Relaxed structures: I4mm Pb2ZrTiO6(100) [perovskite (110)] on I-42d CdSiAs2(110)

2 cells of Pb2ZrTiO6(100) on 2 of CdSiAs2(110), with [001] along [1-10]; the film is strained by +0.7% and −3.9% in the plane and +1.5% along its normal. The learned potential PET-MAD placed the film on the substrate, for up to three pairs of terminations. DFT then relaxed up to 6 Å on each side of the interface, with the rest of the substrate held and the rest of the film rigid, and the same atoms of each slab alone.

The interface (44 As, 22 Cd, 84 O, 28 Pb, 22 Si, 14 Ti and 14 Zr atoms), relaxed in r2SCAN+rVV10:
228
Lattice="5.0663 6.6295 0 -8.675 6.6295 0 0 0 56" pbc="T T F"
As -4.194 6.015 6.572
As 2.677 6.015 6.572
As -0.189 2.437 7.068
As -1.994 9.067 7.068
Cd -4.653 3.59 7.467
Cd 2.218 3.59 7.467
Si -2.309 6.768 7.524
Si 4.561 6.768 7.524
As -0.794 5.722 8.954
Cd -5.139 6.607 9.042
Cd 1.731 6.607 9.042
As -2.598 12.351 8.954
Si -0.937 3.349 9.111
Si -2.742 9.979 9.111
As -3.169 2.596 9.371
As -4.973 9.225 9.371
As 0.249 2.643 11.061
As -1.556 9.272 11.061
Cd -8.656 6.646 11.247
Cd -1.786 6.646 11.247
Si 2.505 3.314 11.258
Si 0.701 9.943 11.258
As -4.251 5.673 11.389
As 2.62 5.673 11.389
As -5.16 8.982 13.153
As 1.711 8.982 13.153
Cd -0.902 3.315 13.322
Si -5.24 6.63 13.322
Si 1.631 6.63 13.322
Cd -2.706 9.944 13.322
As -7.488 5.935 13.49
As -0.618 5.935 13.49
As -4.053 5.935 15.239
As 2.818 5.935 15.239
Si 0 0 15.407
Cd -4.337 3.315 15.407
Cd 2.533 3.315 15.407
Si -1.804 6.63 15.407
As 0.08 2.352 15.576
As -1.724 8.982 15.576
As -0.822 5.667 17.325
As -2.627 12.296 17.325
Si -0.902 3.315 17.493
Cd -5.24 6.63 17.493
Cd 1.631 6.63 17.493
Si -2.706 9.944 17.493
As -3.151 2.62 17.662
As -4.955 9.249 17.662
As 0.285 2.62 19.411
As -1.52 9.249 19.411
Cd 0 0 19.579
Si -4.337 3.315 19.579
Si 2.533 3.315 19.579
Cd -1.804 6.63 19.579
As -4.258 5.667 19.748
As 2.613 5.667 19.748
As -5.16 8.982 21.497
As 1.711 8.982 21.497
Cd -0.902 3.315 21.665
Si -5.24 6.63 21.665
Si 1.631 6.63 21.665
Cd -2.706 9.944 21.665
As -7.488 5.935 21.834
As -0.618 5.935 21.834
As -4.059 5.937 23.59
As 2.823 5.912 23.569
Si -1.817 6.64 23.74
Si -3.607 13.254 23.739
Cd -4.318 3.313 23.762
Cd -6.113 9.914 23.8
As 0.09 2.356 23.912
As -1.709 8.99 23.928
As -2.598 12.275 25.627
As -0.883 5.71 25.696
Si -0.889 3.348 25.823
Cd 1.569 6.641 25.753
Cd -5.215 6.577 25.884
Si -2.687 9.916 25.873
As -3.138 2.62 26.024
As -4.906 9.188 26.051
Cd 4.677 6.79 27.513
As 0.411 2.662 27.702
Cd -2.138 6.652 27.827
Si -4.387 3.38 27.889
As -1.608 9.293 27.866
Si -5.999 10.027 27.945
As 2.448 5.664 28.007
As -4.569 5.666 28.268
O 1.329 9.38 29.27
O -5.477 9.558 29.441
O -0.935 6.294 29.717
O -1.373 1.26 29.962
Pb -0.708 3.482 30.156
Pb 1.568 6.995 30.328
Pb -2.464 10.175 30.78
Pb -5.166 7.074 30.86
O 1.13 2.087 31.026
Zr -4.042 3.703 31.098
Ti 2.64 3.76 31.145
O 3.822 5.188 31.14
Zr -0.063 0.433 31.15
O -3.157 5.514 31.24
Ti -1.689 6.97 31.154
O -0.681 8.718 31.177
O -3.201 8.133 31.772
O 1.236 4.656 31.927
O -7.277 5.938 32.161
O -3.032 2.62 32.329
O -5.274 4.31 32.591
O -5.354 9.515 32.56
O -0.962 6.341 32.681
O -0.832 0.918 32.875
Ti -6.338 5.386 33.73
O -5.206 6.881 33.745
Zr 0.544 5.382 33.756
Zr -3.837 8.667 33.777
Pb -0.271 8.764 33.784
O -2.689 10.279 33.767
Pb 1.439 2.036 33.926
Ti -1.985 2.072 33.865
O -0.891 3.557 33.87
Pb 4.027 5.388 33.918
O 1.702 6.964 33.915
Pb -2.804 5.316 33.982
O -7.688 6.146 34.991
O -3.321 2.818 35.059
O 1.436 4.327 35.314
O -5.587 4.471 35.321
O -0.789 6.027 35.273
O -2.902 7.642 35.314
O -5.126 9.342 35.273
O -1.253 1.199 35.431
Zr 0.186 0.411 36.682
O 1.305 2.014 36.688
Zr -4.152 3.726 36.682
Ti 2.719 3.712 36.682
Pb -0.537 3.827 36.681
O 3.768 5.223 36.683
O -3.032 5.329 36.688
Ti -1.619 7.027 36.682
Pb -4.874 7.142 36.681
Pb 1.96 7.13 36.681
O -0.57 8.538 36.683
Pb -2.377 10.444 36.681
O 1.435 4.326 38.054
O -0.788 6.028 38.096
O -2.903 7.641 38.054
O -5.126 9.343 38.096
O -1.153 1.055 38.157
O -3.266 2.67 38.198
O -5.491 4.37 38.157
O -7.604 5.985 38.198
Ti -1.983 2.055 39.566
Pb 1.596 2.158 39.564
O -0.934 3.566 39.567
Ti -6.321 5.37 39.566
Zr 0.55 5.383 39.566
Pb -2.742 5.472 39.564
Pb 4.165 5.485 39.565
O -5.272 6.88 39.567
O 1.67 6.986 39.572
Zr -3.787 8.698 39.566
Pb -0.172 8.8 39.565
O -2.668 10.301 39.572
O -3.267 2.669 40.937
O -7.605 5.984 40.937
O -1.153 1.056 40.98
O -5.49 4.371 40.98
O -0.789 6.027 41.041
O -5.126 9.342 41.041
O 1.436 4.327 41.082
O -2.902 7.642 41.082
Ti 2.719 3.712 42.45
Pb -0.537 3.827 42.449
Ti -1.619 7.027 42.45
Pb -4.874 7.142 42.449
Pb 1.96 7.13 42.448
Pb -2.377 10.444 42.448
Zr 0.186 0.411 42.45
O 1.305 2.014 42.456
Zr -4.152 3.726 42.45
O 3.768 5.223 42.451
O -3.032 5.329 42.456
O -0.57 8.538 42.451
O 1.435 4.326 43.821
O -2.903 7.641 43.821
O -1.153 1.055 43.924
O -5.491 4.37 43.924
O -0.788 6.028 43.864
O -5.126 9.343 43.864
O -3.266 2.67 43.966
O -7.604 5.985 43.966
Pb 1.416 2.171 45.164
Pb -2.921 5.486 45.164
O -0.745 3.44 45.284
Pb 4.12 5.474 45.261
O -5.082 6.755 45.284
Pb -0.218 8.789 45.261
Ti -1.957 2.067 45.375
Zr 0.463 5.332 45.429
Ti -6.295 5.381 45.375
Zr -3.875 8.646 45.429
O 1.49 7.014 45.484
O -2.848 10.329 45.484
O -3.226 3.055 46.427
O -7.564 6.37 46.427
O 1.883 4.241 46.473
O -2.454 7.556 46.473
O -1.318 1.067 46.831
O -5.655 4.381 46.831
O -0.498 5.606 47.333
O -4.835 8.92 47.333
Ti 2.753 3.776 47.993
Ti -1.584 7.091 47.993
O -0.181 8.382 47.98
O -4.519 11.696 47.98
Zr -3.991 3.626 48.094
Zr -8.329 6.941 48.094
O 1.026 2.186 48.213
O -3.311 5.5 48.213
Pb 1.871 7.128 48.28
Pb -2.466 10.443 48.28
Pb -0.306 3.836 49.046
Pb -4.643 7.151 49.046
O -2.763 2.55 49.175
O -7.1 5.865 49.175
O 1.898 4.399 49.405
O -2.44 7.714 49.405

The strained slab of I4mm Pb2ZrTiO6(100) [perovskite (110)] alone (84 O, 28 Pb, 14 Ti and 14 Zr atoms), relaxed in r2SCAN+rVV10:
140
Lattice="5.0663 6.6295 0 -8.675 6.6295 0 0 0 34.56" pbc="T T F"
Pb 0.362 8.28 6.81
O -0.163 10.205 7.703
O 0.071 0.905 7.986
O -0.741 6.646 7.98
Pb -0.63 4.409 8.271
O 2.076 8.584 8.316
O -6.394 9.32 8.274
Pb -6.572 7.135 8.624
Zr 3.548 7.349 8.998
O 3.324 5.383 9.079
O -2.582 5.027 9.157
Zr -4.024 3.621 9.306
Pb -2.269 10.398 9.495
Ti 2.489 3.837 9.572
Ti -1.697 7.075 9.598
O -0.767 8.657 9.773
O 0.839 4.355 10.23
O -3.282 7.755 10.251
O -5.374 4.595 10.542
O -1.02 1.216 10.824
O -7.517 6.131 10.783
O -1.001 6.271 11.032
O -5.403 9.586 10.951
O -3.34 2.797 11.067
O -2.614 10.16 11.839
Ti -6.279 5.429 12.031
Zr 0.521 5.33 12.115
Pb 4.248 5.63 12.083
O 1.723 6.857 12.126
Zr -3.875 8.599 12.056
Ti -2.022 2.091 12.187
Pb -0.224 8.698 12.231
O -0.986 3.594 12.347
Pb -2.794 5.296 12.343
O -5.275 6.924 12.256
Pb 1.482 2.015 12.397
O -1.096 0.989 13.534
O -5.441 4.312 13.464
O -7.576 5.904 13.516
O -0.794 6.001 13.614
O -5.132 9.316 13.614
O -3.194 2.532 13.689
O 1.43 4.302 13.655
O -2.907 7.616 13.655
Zr 0.18 0.386 15.023
O 1.3 1.988 15.029
Zr -4.157 3.7 15.023
Ti 2.713 3.686 15.023
Pb -0.542 3.802 15.023
O 3.762 5.197 15.024
O -3.038 5.303 15.029
Ti -1.624 7.001 15.023
Pb -4.88 7.117 15.023
Pb 1.955 7.104 15.021
O -0.575 8.512 15.024
Pb -2.383 10.419 15.021
O 1.429 4.301 16.395
O -0.794 6.003 16.437
O -2.909 7.615 16.395
O -5.131 9.317 16.437
O -1.159 1.029 16.498
O -3.272 2.644 16.539
O -5.496 4.344 16.498
O -7.609 5.959 16.539
Ti -1.989 2.029 17.907
Pb 1.59 2.132 17.905
O -0.94 3.54 17.908
Ti -6.326 5.344 17.907
Pb -2.747 5.447 17.905
Zr 0.545 5.358 17.907
Pb 4.16 5.459 17.906
O -5.277 6.854 17.908
O 1.664 6.961 17.913
Zr -3.793 8.672 17.907
Pb -0.178 8.774 17.906
O -2.673 10.275 17.913
O -1.158 1.03 19.321
O -3.273 2.643 19.278
O -5.495 4.345 19.321
O -7.61 5.958 19.278
O 1.43 4.302 19.423
O -0.794 6.001 19.381
O -2.907 7.616 19.423
O -5.132 9.316 19.381
Zr 0.18 0.386 20.791
O 1.3 1.988 20.796
Zr -4.157 3.7 20.791
Ti 2.713 3.686 20.791
Pb -0.542 3.802 20.79
O 3.762 5.197 20.792
O -3.038 5.303 20.796
Ti -1.624 7.001 20.791
Pb -4.88 7.117 20.79
Pb 1.955 7.104 20.789
O -0.575 8.512 20.792
Pb -2.383 10.419 20.789
O 1.429 4.301 22.162
O -0.794 6.003 22.205
O -2.909 7.615 22.162
O -5.131 9.317 22.205
O -1.159 1.029 22.265
O -3.272 2.644 22.307
O -5.496 4.344 22.265
O -7.609 5.959 22.307
Pb 1.411 2.145 23.505
Pb -2.927 5.46 23.505
O -0.75 3.414 23.625
Pb 4.114 5.448 23.602
O -5.088 6.729 23.625
Pb -0.223 8.763 23.602
Ti -1.963 2.041 23.716
Ti -6.3 5.356 23.716
Zr 0.457 5.306 23.77
O 1.484 6.988 23.825
Zr -3.88 8.62 23.77
O -2.853 10.303 23.825
O -3.232 3.029 24.768
O 1.878 4.215 24.814
O -7.569 6.344 24.768
O -2.46 7.53 24.814
O -1.323 1.041 25.172
O -5.661 4.356 25.172
O -0.503 5.58 25.674
O -4.841 8.895 25.674
Ti 2.748 3.751 26.335
Ti -1.59 7.065 26.335
O -0.187 8.356 26.321
O -4.524 11.671 26.321
Zr -3.997 3.601 26.435
Zr -8.334 6.915 26.435
O 1.021 2.16 26.554
O -3.317 5.475 26.554
Pb 1.866 7.102 26.621
Pb -2.472 10.417 26.621
Pb -0.311 3.81 27.387
Pb -4.649 7.125 27.387
O -2.768 2.525 27.516
O -7.106 5.84 27.516
O 1.892 4.373 27.746
O -2.445 7.688 27.746
